Relaxed structures from a DFT study of interstitial C at the 1/2⟨111⟩ screw dislocation in Ta (Im-3m)

They can include metastable forms and reference structures, such as a clean host or a free molecule. Learned potentials proposed many of the starting structures, and made any amorphous part.

The defect in the dipole's cell (CTa405), relaxed in PBEsol with the first 213 atoms held:
406
Lattice="20.1175 -20.9409 1.3583 20.1175 20.9409 -1.3583 0 0 8.5265" pbc="T T T"
Ta 20.804 17.443 -1.094
Ta 11.43 10.471 -0.601
Ta 15.443 8.143 -0.408
Ta 15.443 12.799 -0.393
Ta 23.48 12.792 -0.355
Ta 19.456 10.471 -0.34
Ta 19.46 15.12 -0.248
Ta 6.075 5.815 -0.018
Ta 15.485 -1.178 0.117
Ta 10.098 3.543 0.249
Ta 4.705 -1.177 0.336
Ta 10.095 8.146 0.263
Ta 27.534 -8.144 0.534
Ta 11.452 -3.509 0.509
Ta 14.115 5.815 0.529
Ta 14.104 10.471 0.475
Ta 18.118 8.146 0.607
Ta 18.118 12.797 0.62
Ta 8.746 1.156 0.714
Ta 4.737 3.485 0.741
Ta 22.138 15.115 0.682
Ta 18.129 3.491 0.756
Ta 7.401 -5.836 0.891
Ta 14.124 1.143 0.868
Ta 18.154 -1.172 1.024
Ta 8.749 5.826 1.104
Ta 18.168 -5.827 1.238
Ta 3.366 -3.504 1.169
Ta 7.351 -1.213 1.179
Ta 22.187 -12.796 1.279
Ta 22.187 -8.145 1.292
Ta 14.141 -3.52 1.258
Ta 26.201 -10.47 1.424
Ta 12.771 8.145 1.365
Ta 12.771 12.797 1.38
Ta 3.385 1.16 1.489
Ta 12.771 3.489 1.484
Ta 16.779 10.472 1.513
Ta 30.212 -8.145 1.636
Ta 10.095 -5.832 1.634
Ta 10.096 -1.192 1.639
Ta 16.785 5.818 1.579
Ta 20.796 12.794 1.581
Ta 16.786 15.125 1.607
Ta 24.825 15.109 1.56
Ta 20.804 17.443 1.748
Ta 16.803 1.158 1.829
Ta 7.421 3.49 1.853
Ta 6.049 -3.521 2.023
Ta 16.823 -3.507 2.117
Ta 12.84 -1.213 2.105
Ta 20.849 -10.471 2.239
Ta 20.847 -5.822 2.173
Ta 11.442 5.825 2.249
Ta 11.43 10.471 2.241
Ta 24.862 -12.799 2.291
Ta 16.826 -8.151 2.261
Ta 24.862 -8.143 2.306
Ta 2.035 -1.172 2.281
Ta 12.789 -5.837 2.379
Ta 6.066 1.143 2.444
Ta 15.443 8.143 2.435
Ta 15.443 12.799 2.449
Ta 28.875 -10.47 2.5
Ta 19.456 10.471 2.502
Ta 23.48 12.792 2.488
Ta 11.444 1.152 2.59
Ta 15.453 3.483 2.594
Ta 19.46 15.12 2.594
Ta 8.739 -3.509 2.764
Ta 6.075 5.815 2.825
Ta 19.502 -3.498 3.03
Ta 15.485 -1.178 2.959
Ta 23.519 -15.124 3.134
Ta 10.098 3.543 3.091
Ta 10.095 8.146 3.105
Ta 23.526 -10.471 3.228
Ta 19.508 -8.149 3.173
Ta 15.482 -5.833 3.197
Ta 23.52 -5.817 3.162
Ta 4.705 -1.177 3.178
Ta 14.104 10.471 3.317
Ta 27.534 -12.796 3.361
Ta 27.534 -8.144 3.376
Ta 11.452 -3.509 3.352
Ta 14.115 5.815 3.371
Ta 18.118 8.146 3.449
Ta 18.118 12.796 3.462
Ta 22.138 15.115 3.524
Ta 8.746 1.156 3.556
Ta 4.737 3.485 3.583
Ta 18.129 3.491 3.598
Ta 7.401 -5.836 3.733
Ta 14.124 1.143 3.71
Ta 22.175 -17.45 3.944
Ta 18.154 -1.172 3.866
Ta 8.749 5.826 3.946
Ta 3.366 -3.504 4.011
Ta 7.351 -1.213 4.021
Ta 22.187 -12.796 4.121
Ta 22.187 -8.145 4.134
Ta 18.168 -5.827 4.08
Ta 14.141 -3.52 4.1
Ta 12.771 8.145 4.207
Ta 12.771 12.797 4.222
Ta 26.201 -10.47 4.266
Ta 3.385 1.16 4.331
Ta 12.771 3.489 4.326
Ta 16.785 5.818 4.422
Ta 16.779 10.472 4.355
Ta 20.796 12.794 4.423
Ta 16.786 15.125 4.449
Ta 24.825 15.109 4.402
Ta 30.211 -8.145 4.478
Ta 10.095 -5.832 4.476
Ta 10.096 -1.192 4.481
Ta 20.804 17.443 4.59
Ta 16.803 1.158 4.671
Ta 7.421 3.49 4.695
Ta 6.049 -3.521 4.865
Ta 12.84 -1.213 4.947
Ta 20.846 -5.822 5.015
Ta 16.823 -3.507 4.959
Ta 24.862 -12.799 5.134
Ta 20.849 -10.471 5.081
Ta 16.826 -8.151 5.103
Ta 24.862 -8.143 5.149
Ta 2.035 -1.172 5.123
Ta 11.441 5.825 5.091
Ta 11.43 10.471 5.083
Ta 12.789 -5.837 5.221
Ta 28.875 -10.47 5.342
Ta 6.066 1.143 5.286
Ta 15.443 8.143 5.277
Ta 19.456 10.471 5.344
Ta 15.443 12.799 5.292
Ta 23.48 12.792 5.33
Ta 11.444 1.152 5.432
Ta 15.453 3.483 5.436
Ta 19.46 15.12 5.436
Ta 8.739 -3.509 5.606
Ta 6.075 5.815 5.667
Ta 15.485 -1.178 5.801
Ta 19.502 -3.498 5.872
Ta 10.098 3.543 5.934
Ta 10.094 8.146 5.947
Ta 23.519 -15.124 5.976
Ta 19.508 -8.149 6.015
Ta 15.482 -5.833 6.039
Ta 23.52 -5.817 6.004
Ta 4.705 -1.177 6.02
Ta 23.526 -10.471 6.07
Ta 27.534 -12.796 6.204
Ta 27.534 -8.144 6.218
Ta 11.452 -3.509 6.194
Ta 14.115 5.815 6.213
Ta 14.104 10.471 6.159
Ta 18.118 8.146 6.291
Ta 18.118 12.796 6.304
Ta 8.746 1.156 6.398
Ta 4.736 3.485 6.425
Ta 18.129 3.491 6.441
Ta 22.138 15.115 6.365
Ta 7.401 -5.836 6.575
Ta 14.124 1.143 6.553
Ta 18.154 -1.172 6.708
Ta 22.175 -17.45 6.786
Ta 8.749 5.826 6.788
Ta 18.168 -5.827 6.922
Ta 3.366 -3.504 6.854
Ta 14.141 -3.52 6.942
Ta 7.351 -1.213 6.863
Ta 22.187 -12.796 6.963
Ta 22.187 -8.145 6.976
Ta 12.771 8.145 7.049
Ta 26.201 -10.47 7.108
Ta 12.771 12.797 7.063
Ta 3.385 1.16 7.173
Ta 12.771 3.489 7.168
Ta 16.779 10.472 7.197
Ta 24.825 15.109 7.244
Ta 30.211 -8.145 7.32
Ta 10.095 -5.832 7.318
Ta 10.096 -1.192 7.323
Ta 16.785 5.818 7.263
Ta 20.796 12.794 7.264
Ta 16.786 15.125 7.291
Ta 16.803 1.158 7.513
Ta 7.421 3.49 7.536
Ta 6.049 -3.521 7.707
Ta 16.823 -3.507 7.802
Ta 12.839 -1.213 7.789
Ta 20.849 -10.471 7.924
Ta 16.826 -8.151 7.946
Ta 20.847 -5.822 7.858
Ta 11.442 5.825 7.933
Ta 24.862 -12.799 7.976
Ta 24.862 -8.143 7.991
Ta 2.035 -1.172 7.965
Ta 12.789 -5.837 8.063
Ta 6.066 1.143 8.128
Ta 28.875 -10.47 8.185
Ta 11.444 1.152 8.274
Ta 15.453 3.483 8.277
Ta 8.739 -3.509 8.448
Ta 19.502 -3.498 8.715
Ta 23.519 -15.124 8.819
Ta 23.52 -5.817 8.846
Ta 23.526 -10.471 8.913
Ta 19.508 -8.149 8.858
Ta 15.482 -5.833 8.882
Ta 27.534 -12.796 9.046
Ta 22.175 -17.45 9.629
Ta 27.521 10.466 -0.524
Ta 23.473 8.159 -0.35
Ta 19.455 5.825 -0.272
Ta 23.453 3.504 -0.204
Ta 19.471 1.162 -0.062
Ta 34.354 3.516 -0.14
Ta 19.481 19.772 -0.014
Ta 23.492 -1.169 0.082
Ta 30.209 1.283 0.259
C 30.21 3.511 0.262
Ta 30.21 5.728 0.265
Ta 27.539 -3.487 0.411
Ta 36.931 -1.17 0.399
Ta 26.166 8.155 0.509
Ta 26.172 12.792 0.497
Ta 11.442 -8.154 0.596
Ta 22.137 10.476 0.6
Ta 32.982 1.2 0.669
Ta 26.068 3.516 0.655
Ta 22.124 5.836 0.672
Ta 31.556 -5.824 0.796
Ta 18.13 17.448 0.793
Ta 22.135 1.161 0.889
Ta 26.179 -1.148 1.036
Ta 32.94 5.84 0.967
Ta 22.175 -3.494 1.146
Ta 18.181 -15.106 1.205
Ta 35.567 -3.486 1.157
Ta 31.564 -1.136 1.19
Ta 18.169 -10.468 1.299
Ta 28.862 8.15 1.313
Ta 14.14 -12.786 1.381
Ta 14.134 -8.15 1.408
Ta 26.192 -5.815 1.368
Ta 35.621 1.164 1.538
Ta 24.824 10.476 1.486
Ta 10.094 -10.477 1.629
Ta 30.214 -3.536 1.649
Ta 28.617 3.495 1.603
Ta 24.794 5.844 1.569
Ta 20.792 8.155 1.573
Ta 20.794 3.499 1.719
Ta 24.787 1.164 1.808
Ta 20.835 -19.78 1.905
Ta 34.23 -5.815 1.918
Ta 31.575 3.519 1.919
Ta 20.824 -1.17 1.97
Ta 16.852 -17.438 2.072
Ta 20.85 -15.117 2.144
Ta 24.854 -3.485 2.148
Ta 28.866 -1.144 2.137
Ta 31.555 8.141 2.058
Ta 16.831 -12.784 2.24
Ta 34.239 -1.144 2.286
Ta 27.519 10.471 2.317
Ta 12.784 -10.476 2.422
Ta 38.282 1.164 2.448
Ta 27.461 5.878 2.422
Ta 28.866 -5.822 2.491
Ta 23.471 8.159 2.491
Ta 23.452 3.507 2.645
Ta 19.454 5.825 2.571
Ta 8.746 -8.154 2.665
Ta 27.415 1.165 2.711
Ta 34.306 3.519 2.692
Ta 19.472 1.162 2.781
Ta 19.482 19.773 2.827
Ta 32.883 -3.485 2.895
Ta 23.494 -1.165 2.923
Ta 19.513 -17.442 2.986
Ta 30.183 1.196 3.119
Ta 30.196 5.837 3.12
Ta 15.501 -15.099 3.156
Ta 19.512 -12.789 3.155
Ta 36.923 -1.166 3.24
Ta 15.478 -10.468 3.253
Ta 27.54 -3.489 3.253
Ta 26.172 12.791 3.34
Ta 11.441 -8.156 3.438
Ta 26.16 8.166 3.354
Ta 22.137 10.476 3.442
Ta 32.96 1.223 3.503
Ta 26.133 3.522 3.52
Ta 22.123 5.835 3.515
Ta 31.556 -5.823 3.637
Ta 18.13 17.449 3.636
Ta 22.137 1.164 3.73
Ta 32.921 5.835 3.801
Ta 26.173 -1.157 3.888
Ta 18.177 -15.109 4.048
Ta 22.177 -3.491 3.988
Ta 35.567 -3.488 3.998
Ta 31.562 -1.139 4.038
Ta 18.168 -10.469 4.141
Ta 14.133 -12.787 4.222
Ta 14.133 -8.15 4.249
Ta 26.193 -5.816 4.21
Ta 28.86 8.154 4.16
Ta 28.824 3.511 4.319
Ta 24.825 10.475 4.331
Ta 35.612 1.168 4.374
Ta 24.806 5.843 4.412
Ta 20.792 8.155 4.416
Ta 10.095 -10.477 4.469
Ta 30.209 -3.534 4.492
Ta 20.797 3.499 4.561
Ta 20.833 -19.779 4.746
Ta 24.81 1.169 4.654
Ta 31.598 3.509 4.731
Ta 34.229 -5.816 4.76
Ta 20.823 -1.168 4.812
Ta 16.84 -17.437 4.914
Ta 31.562 8.154 4.901
Ta 20.849 -15.118 4.985
Ta 24.856 -3.486 4.992
Ta 28.859 -1.136 4.982
Ta 16.829 -12.785 5.081
Ta 34.25 -1.157 5.124
Ta 27.518 10.475 5.16
Ta 12.788 -10.467 5.265
Ta 28.866 -5.822 5.334
Ta 38.285 1.164 5.289
Ta 27.501 5.835 5.252
Ta 23.476 8.157 5.335
Ta 19.455 5.825 5.413
Ta 8.747 -8.154 5.507
Ta 27.462 1.221 5.533
Ta 23.466 3.507 5.481
Ta 34.289 3.522 5.522
Ta 19.473 1.163 5.623
Ta 32.881 -3.491 5.735
Ta 19.482 19.772 5.669
Ta 19.508 -17.442 5.828
Ta 23.5 -1.165 5.767
Ta 30.238 1.194 5.926
Ta 30.225 5.838 5.936
Ta 15.498 -15.099 5.995
Ta 19.514 -12.788 5.997
Ta 15.481 -10.467 6.094
Ta 27.537 -3.485 6.094
Ta 36.929 -1.167 6.084
Ta 26.173 8.155 6.195
Ta 26.173 12.791 6.183
Ta 11.441 -8.154 6.28
Ta 33.006 1.166 6.325
Ta 26.117 3.518 6.35
Ta 22.138 10.475 6.284
Ta 22.128 5.833 6.355
Ta 31.556 -5.824 6.48
Ta 18.132 17.446 6.478
Ta 22.141 1.165 6.57
Ta 32.96 5.878 6.631
Ta 26.184 -1.144 6.726
Ta 22.176 -3.492 6.832
Ta 35.568 -3.487 6.842
Ta 18.182 -15.107 6.889
Ta 31.557 -1.149 6.882
Ta 18.169 -10.467 6.983
Ta 28.867 8.141 7.004
Ta 14.144 -12.776 7.063
Ta 14.134 -8.151 7.093
Ta 26.192 -5.814 7.053
Ta 28.846 3.518 7.131
Ta 35.635 1.162 7.22
Ta 24.828 10.474 7.171
Ta 10.094 -10.477 7.314
Ta 30.203 -3.537 7.335
Ta 24.804 5.842 7.251
Ta 20.794 8.154 7.257
Ta 20.792 3.499 7.402
Ta 31.803 3.494 7.446
Ta 24.802 1.164 7.491
Ta 20.834 -19.78 7.588
Ta 34.23 -5.816 7.602
Ta 16.853 -17.436 7.75
Ta 20.825 -1.169 7.653
Ta 31.561 8.15 7.749
Ta 20.851 -15.117 7.828
Ta 24.856 -3.484 7.833
Ta 28.858 -1.133 7.83
Ta 16.833 -12.784 7.925
Ta 34.245 -1.149 7.976
Ta 12.787 -10.47 8.108
Ta 38.287 1.161 8.13
Ta 27.482 5.841 8.085
Ta 28.866 -5.823 8.176
Ta 8.748 -8.156 8.35
Ta 27.44 1.2 8.367
Ta 32.882 -3.488 8.578
Ta 19.511 -17.442 8.669
Ta 15.51 -15.098 8.838
Ta 19.514 -12.788 8.839
Ta 15.482 -10.466 8.938

The defect in the dipole's cell (CTa405), relaxed in PBEsol with the first 213 atoms held:
406
Lattice="20.1175 -20.9409 1.3583 20.1175 20.9409 -1.3583 0 0 8.5265" pbc="T T T"
Ta 27.516 10.471 -0.531
Ta 15.443 8.143 -0.408
Ta 23.479 8.151 -0.363
Ta 23.48 12.792 -0.355
Ta 19.458 5.823 -0.274
Ta 19.456 10.471 -0.34
Ta 19.476 1.164 -0.065
Ta 6.075 5.815 -0.018
Ta 15.485 -1.178 0.117
Ta 10.098 3.543 0.249
Ta 4.705 -1.177 0.336
Ta 11.452 -3.509 0.509
Ta 14.115 5.815 0.529
Ta 26.17 8.152 0.489
Ta 26.17 12.791 0.496
Ta 11.443 -8.153 0.598
Ta 18.118 8.146 0.607
Ta 22.138 10.472 0.596
Ta 8.746 1.156 0.714
Ta 4.737 3.485 0.741
Ta 22.137 5.828 0.661
Ta 22.138 15.115 0.682
Ta 18.129 3.491 0.756
Ta 7.401 -5.836 0.891
Ta 14.124 1.143 0.868
Ta 18.154 -1.172 1.024
Ta 8.749 5.826 1.104
Ta 18.168 -5.827 1.238
Ta 3.366 -3.504 1.169
Ta 7.351 -1.213 1.179
Ta 22.187 -12.796 1.279
Ta 18.167 -10.471 1.303
Ta 14.141 -3.52 1.258
Ta 14.135 -8.151 1.41
Ta 3.385 1.16 1.489
Ta 12.771 3.489 1.484
Ta 24.824 10.471 1.48
Ta 10.094 -10.47 1.628
Ta 10.095 -5.832 1.634
Ta 10.096 -1.192 1.639
Ta 16.785 5.818 1.579
Ta 20.797 8.15 1.568
Ta 20.796 12.794 1.581
Ta 24.825 15.109 1.56
Ta 20.803 3.499 1.711
Ta 16.803 1.158 1.829
Ta 7.421 3.49 1.853
Ta 6.049 -3.521 2.023
Ta 20.845 -15.119 2.147
Ta 16.823 -3.507 2.117
Ta 12.84 -1.213 2.105
Ta 20.849 -10.471 2.239
Ta 11.442 5.825 2.249
Ta 16.825 -12.791 2.253
Ta 24.862 -12.799 2.291
Ta 16.826 -8.151 2.261
Ta 2.035 -1.172 2.281
Ta 27.516 10.471 2.311
Ta 12.789 -10.47 2.43
Ta 12.789 -5.837 2.379
Ta 6.066 1.143 2.444
Ta 15.443 8.143 2.435
Ta 23.479 8.151 2.48
Ta 19.456 10.471 2.502
Ta 23.48 12.792 2.488
Ta 11.444 1.152 2.59
Ta 15.453 3.483 2.594
Ta 19.458 5.823 2.568
Ta 8.746 -8.153 2.663
Ta 8.739 -3.509 2.764
Ta 19.476 1.164 2.777
Ta 6.075 5.815 2.825
Ta 19.502 -3.498 3.03
Ta 15.485 -1.178 2.959
Ta 23.519 -15.124 3.134
Ta 10.098 3.543 3.091
Ta 19.509 -12.793 3.16
Ta 19.508 -8.149 3.173
Ta 15.482 -5.833 3.197
Ta 4.705 -1.177 3.178
Ta 15.481 -10.47 3.261
Ta 26.17 8.152 3.331
Ta 26.17 12.791 3.339
Ta 11.443 -8.153 3.44
Ta 11.452 -3.509 3.352
Ta 14.115 5.815 3.371
Ta 18.118 8.146 3.449
Ta 22.138 10.472 3.438
Ta 22.137 5.828 3.503
Ta 22.138 15.115 3.524
Ta 8.746 1.156 3.556
Ta 4.737 3.485 3.583
Ta 18.129 3.491 3.598
Ta 7.401 -5.836 3.733
Ta 14.124 1.143 3.71
Ta 22.175 -17.45 3.944
Ta 18.154 -1.172 3.866
Ta 8.749 5.826 3.946
Ta 3.366 -3.504 4.011
Ta 7.351 -1.213 4.021
Ta 22.187 -12.796 4.121
Ta 18.167 -10.471 4.145
Ta 18.168 -5.827 4.08
Ta 14.141 -3.52 4.1
Ta 14.135 -8.151 4.252
Ta 3.385 1.16 4.331
Ta 12.771 3.489 4.326
Ta 24.824 10.471 4.322
Ta 16.785 5.818 4.422
Ta 20.797 8.15 4.41
Ta 20.796 12.794 4.423
Ta 24.825 15.109 4.402
Ta 10.094 -10.47 4.47
Ta 10.095 -5.832 4.476
Ta 10.096 -1.192 4.481
Ta 20.803 3.499 4.553
Ta 16.803 1.158 4.671
Ta 7.421 3.49 4.695
Ta 6.049 -3.521 4.865
Ta 12.84 -1.213 4.947
Ta 20.845 -15.119 4.989
Ta 16.823 -3.507 4.959
Ta 16.824 -12.791 5.095
Ta 24.862 -12.799 5.134
Ta 20.849 -10.471 5.081
Ta 16.826 -8.151 5.103
Ta 2.035 -1.172 5.123
Ta 11.441 5.825 5.091
Ta 12.789 -5.837 5.221
Ta 27.516 10.471 5.153
Ta 12.789 -10.47 5.272
Ta 6.066 1.143 5.286
Ta 15.443 8.143 5.277
Ta 23.479 8.151 5.322
Ta 19.456 10.471 5.344
Ta 23.48 12.792 5.33
Ta 11.444 1.152 5.432
Ta 15.453 3.483 5.436
Ta 19.458 5.823 5.41
Ta 8.746 -8.153 5.505
Ta 8.739 -3.509 5.606
Ta 19.476 1.164 5.619
Ta 6.075 5.815 5.667
Ta 15.485 -1.178 5.801
Ta 19.502 -3.498 5.872
Ta 10.098 3.543 5.934
Ta 23.519 -15.124 5.976
Ta 19.509 -12.793 6.002
Ta 19.508 -8.149 6.015
Ta 15.482 -5.833 6.039
Ta 4.705 -1.177 6.02
Ta 15.481 -10.47 6.103
Ta 11.452 -3.509 6.194
Ta 14.115 5.815 6.213
Ta 26.17 8.152 6.173
Ta 26.17 12.791 6.181
Ta 11.443 -8.153 6.282
Ta 22.137 5.828 6.345
Ta 18.118 8.146 6.291
Ta 22.138 10.472 6.28
Ta 8.746 1.156 6.398
Ta 4.736 3.485 6.425
Ta 18.129 3.491 6.441
Ta 22.138 15.115 6.365
Ta 7.401 -5.836 6.575
Ta 14.124 1.143 6.553
Ta 18.154 -1.172 6.708
Ta 22.175 -17.45 6.786
Ta 8.749 5.826 6.788
Ta 18.168 -5.827 6.922
Ta 3.366 -3.504 6.854
Ta 14.141 -3.52 6.942
Ta 7.351 -1.213 6.863
Ta 22.187 -12.796 6.963
Ta 18.167 -10.471 6.987
Ta 14.135 -8.151 7.094
Ta 3.385 1.16 7.173
Ta 12.771 3.489 7.168
Ta 24.824 10.471 7.163
Ta 24.825 15.109 7.244
Ta 10.094 -10.47 7.313
Ta 10.095 -5.832 7.318
Ta 10.096 -1.192 7.323
Ta 16.785 5.818 7.263
Ta 20.797 8.15 7.252
Ta 20.796 12.794 7.264
Ta 20.803 3.499 7.395
Ta 16.803 1.158 7.513
Ta 7.421 3.49 7.536
Ta 6.049 -3.521 7.707
Ta 20.845 -15.119 7.831
Ta 16.823 -3.507 7.802
Ta 12.839 -1.213 7.789
Ta 16.824 -12.791 7.938
Ta 20.849 -10.471 7.924
Ta 16.826 -8.151 7.946
Ta 11.442 5.825 7.933
Ta 24.862 -12.799 7.976
Ta 2.035 -1.172 7.965
Ta 12.789 -10.47 8.114
Ta 12.789 -5.837 8.063
Ta 6.066 1.143 8.128
Ta 8.746 -8.153 8.347
Ta 11.444 1.152 8.274
Ta 15.453 3.483 8.277
Ta 8.739 -3.509 8.448
Ta 19.502 -3.498 8.715
Ta 23.519 -15.124 8.819
Ta 19.508 -12.793 8.845
Ta 15.481 -10.47 8.946
Ta 19.508 -8.149 8.858
Ta 15.482 -5.833 8.882
Ta 22.175 -17.45 9.629
Ta 20.804 17.441 -1.094
Ta 11.434 10.459 -0.612
Ta 15.448 12.801 -0.401
Ta 23.483 3.506 -0.215
Ta 19.456 15.121 -0.248
Ta 34.27 3.545 -0.128
Ta 19.479 19.775 -0.006
Ta 23.51 -1.155 0.083
Ta 30.237 1.201 0.242
Ta 30.207 5.842 0.269
Ta 10.096 8.139 0.259
Ta 27.488 -3.52 0.411
Ta 36.93 -1.159 0.417
Ta 14.11 10.469 0.466
Ta 26.168 3.519 0.647
Ta 18.118 12.797 0.617
Ta 31.575 -5.898 0.748
Ta 32.987 1.266 0.698
Ta 18.122 17.449 0.799
Ta 22.155 1.172 0.88
Ta 32.905 5.855 1.007
Ta 22.176 -3.488 1.149
Ta 26.207 -1.145 1.075
Ta 18.171 -15.112 1.216
Ta 35.558 -3.48 1.167
Ta 31.629 -1.106 1.233
Ta 22.181 -8.148 1.291
Ta 28.862 8.157 1.302
Ta 14.136 -12.785 1.402
Ta 26.196 -10.479 1.422
Ta 26.168 -5.838 1.365
Ta 30.122 -3.714 1.45
Ta 28.853 3.505 1.391
Ta 12.774 8.142 1.361
Ta 12.773 12.788 1.359
Ta 24.824 5.833 1.543
Ta 16.781 10.471 1.511
Ta 30.206 -8.179 1.619
Ta 35.62 1.194 1.563
Ta 16.775 15.13 1.602
Ta 20.803 17.441 1.747
Ta 24.83 1.175 1.792
Ta 20.833 -19.778 1.909
Ta 34.229 -5.82 1.9
Ta 20.83 -1.162 1.968
Ta 31.567 3.543 1.973
Ta 16.835 -17.428 2.087
Ta 31.558 8.162 2.078
Ta 20.843 -5.822 2.175
Ta 24.85 -3.483 2.166
Ta 11.435 10.461 2.229
Ta 24.845 -8.154 2.307
Ta 34.274 -1.112 2.318
Ta 28.942 -1.26 2.359
Ta 27.515 5.837 2.363
Ta 15.442 12.806 2.439
Ta 28.875 -10.488 2.495
Ta 28.826 -5.897 2.488
Ta 38.281 1.176 2.463
Ta 27.474 1.195 2.639
Ta 23.485 3.506 2.626
Ta 19.457 15.121 2.594
Ta 34.271 3.549 2.716
C 30.882 -2.327 2.814
Ta 19.478 19.775 2.836
Ta 32.808 -3.442 2.876
Ta 23.506 -1.156 2.924
Ta 19.508 -17.441 2.995
Ta 30.219 1.236 3.075
Ta 30.207 5.846 3.11
Ta 10.096 8.141 3.101
Ta 15.489 -15.097 3.179
Ta 23.521 -10.475 3.229
Ta 23.508 -5.822 3.163
Ta 27.494 -3.536 3.275
Ta 36.925 -1.156 3.259
Ta 14.108 10.473 3.307
Ta 27.534 -12.802 3.361
Ta 27.519 -8.17 3.373
Ta 32.989 1.283 3.537
Ta 26.168 3.515 3.486
Ta 18.117 12.8 3.458
Ta 31.537 -5.853 3.604
Ta 18.124 17.45 3.641
Ta 22.154 1.173 3.722
Ta 26.195 -1.152 3.906
Ta 32.906 5.856 3.852
Ta 22.176 -3.487 3.991
Ta 35.557 -3.477 4.007
Ta 18.172 -15.11 4.059
Ta 22.181 -8.147 4.134
Ta 28.861 8.157 4.143
Ta 14.136 -12.784 4.244
Ta 26.168 -5.831 4.211
Ta 31.598 -0.959 4.231
Ta 28.851 3.518 4.23
Ta 12.774 8.144 4.203
Ta 12.772 12.799 4.198
Ta 26.195 -10.481 4.266
Ta 30.166 -3.535 4.419
Ta 35.618 1.191 4.408
Ta 24.823 5.833 4.384
Ta 16.78 10.474 4.352
Ta 16.777 15.13 4.443
Ta 30.208 -8.169 4.461
Ta 24.82 1.176 4.633
Ta 20.804 17.441 4.589
Ta 34.215 -5.804 4.734
Ta 20.833 -19.778 4.752
Ta 20.829 -1.163 4.811
Ta 31.571 3.543 4.818
Ta 16.836 -17.428 4.93
Ta 31.559 8.162 4.921
Ta 20.844 -5.821 5.017
Ta 24.848 -3.48 5.007
Ta 11.434 10.466 5.071
Ta 24.849 -8.152 5.15
Ta 28.845 -1.166 5.182
Ta 34.274 -1.117 5.174
Ta 27.515 5.841 5.204
Ta 28.875 -10.483 5.337
Ta 28.838 -5.871 5.322
Ta 38.279 1.175 5.305
Ta 15.447 12.8 5.281
Ta 19.459 15.121 5.436
Ta 27.449 1.227 5.484
Ta 23.481 3.508 5.467
Ta 34.269 3.539 5.56
Ta 32.878 -3.473 5.727
Ta 19.479 19.776 5.678
Ta 19.507 -17.44 5.837
Ta 23.501 -1.154 5.768
Ta 30.214 1.233 5.938
Ta 10.097 8.139 5.943
Ta 15.486 -15.101 6.023
Ta 23.511 -5.818 6.005
Ta 30.209 5.844 5.953
Ta 23.523 -10.474 6.071
Ta 27.521 -3.519 6.109
Ta 36.93 -1.157 6.103
Ta 14.111 10.469 6.149
Ta 27.535 -12.801 6.203
Ta 27.524 -8.163 6.215
Ta 26.163 3.526 6.331
Ta 18.119 12.799 6.3
Ta 31.546 -5.84 6.436
Ta 32.958 1.225 6.395
Ta 18.134 17.45 6.482
Ta 22.153 1.174 6.564
Ta 32.907 5.851 6.69
Ta 22.174 -3.487 6.832
Ta 35.571 -3.479 6.847
Ta 26.188 -1.148 6.755
Ta 18.171 -15.111 6.901
Ta 22.181 -8.148 6.976
Ta 26.176 -5.825 7.048
Ta 31.558 -1.116 6.969
Ta 12.774 8.142 7.044
Ta 28.862 8.156 6.986
Ta 12.781 12.782 7.041
Ta 14.136 -12.785 7.087
Ta 26.197 -10.477 7.107
Ta 28.851 3.518 7.077
Ta 30.194 -3.553 7.243
Ta 35.611 1.187 7.245
Ta 24.823 5.834 7.227
Ta 16.782 10.473 7.195
Ta 30.211 -8.167 7.301
Ta 16.78 15.131 7.289
Ta 24.824 1.181 7.475
Ta 20.833 -19.778 7.594
Ta 34.23 -5.814 7.577
Ta 20.83 -1.162 7.654
Ta 31.568 3.532 7.659
Ta 16.833 -17.428 7.772
Ta 24.843 -3.485 7.848
Ta 31.559 8.161 7.763
Ta 20.845 -5.821 7.859
Ta 24.849 -8.153 7.993
Ta 28.875 -1.199 8.008
Ta 34.257 -1.125 8.006
Ta 27.516 5.839 8.048
Ta 38.28 1.175 8.147
Ta 28.875 -10.487 8.178
Ta 28.852 -5.854 8.153
Ta 27.468 1.222 8.324
Ta 32.888 -3.499 8.543
Ta 19.508 -17.441 8.679
Ta 23.511 -5.821 8.849
Ta 15.486 -15.101 8.864
Ta 23.521 -10.474 8.914
Ta 27.534 -12.802 9.045
Ta 27.522 -8.171 9.054
